Tetragonal Nb8Ru3Zn from first principles

This crystal was built from Zr8Ru3Zn (P4/mmm; itself a constructed crystal) by replacing Zr by Nb.

The geometry is from PBEsol (our DFT code, 420 eV cutoff) under symmetry constraints. Values from the machine-learned potential MACE-MPA-0, r2SCAN (our DFT code) and BEEF-vdW (VASP) follow a separate relaxation.

Computing times, on virtual CPUs of a shared AMD EPYC server
Method | k-points | One run
PBEsol (our DFT code) | 9×9×2 | 27 s on 1 CPU
BEEF-vdW (VASP) | 9×9×2 | not given
r2SCAN (our DFT code) | 9×9×2 | 34 s on 1 CPU
MACE-MPA-0 | n/a | under 1 s on 1 CPU
One run is the wall time to compute the 12-atom cell from scratch, at fixed geometry with those k-points, plus any analysis of its bands, orbitals and charges, which differs between methods.

BEEF-vdW is a GGA with nonlocal correlation for dispersion forces, fitted with surface chemistry in mind. The density of states is a broadened average over interpolated bands, and can be 20% or more from the value at the Fermi level itself.

Property | PBEsol | MACE-MPA-0 | r2SCAN | BEEF-vdW
Formation energy (eV/atom) | −0.102 | −0.099 | −0.147 | −0.120
Volume per atom (Å³) | 16.22 | 16.74 | 16.58 | 16.85
Bulk modulus (GPa) | 214 | 193 | 207 | n/a
Density of states within 0.4 eV of E_F (states/eV per atom) | 0.83 | n/a | 0.80 | 0.89
Shear modulus (GPa) | 56 | 41 | 52 | n/a
Debye temperature from elasticity (K) | 323 | 278 | 311 | n/a
Highest phonon at Γ (cm⁻¹) | 252 | 235 | 258 | n/a

It has no band gap in PBEsol, and the states at the Fermi level are mainly Nb d and Ru d.

At 0 K, PBEsol finds no imaginary vibration at the zone centre, though MACE-MPA-0 finds it unstable, with imaginary vibration in a supercell of 48 atoms (down to 27i cm⁻¹).

The crystal is tetragonal (P4/mmm). Its primitive cell in fractional coordinates:
a, b, c = 3.217, 3.217, 18.805 Å; α, β, γ = 90°, 90°, 90°
Zn 0 0 0.5
Nb 0 0 0.1703
Nb 0 0 0.8297
Nb 0 0 0.3355
Nb 0 0 0.6645
Nb 0.5 0.5 0.0822
Nb 0.5 0.5 0.9178
Nb 0.5 0.5 0.4212
Nb 0.5 0.5 0.5788
Ru 0 0 0
Ru 0.5 0.5 0.2513
Ru 0.5 0.5 0.7487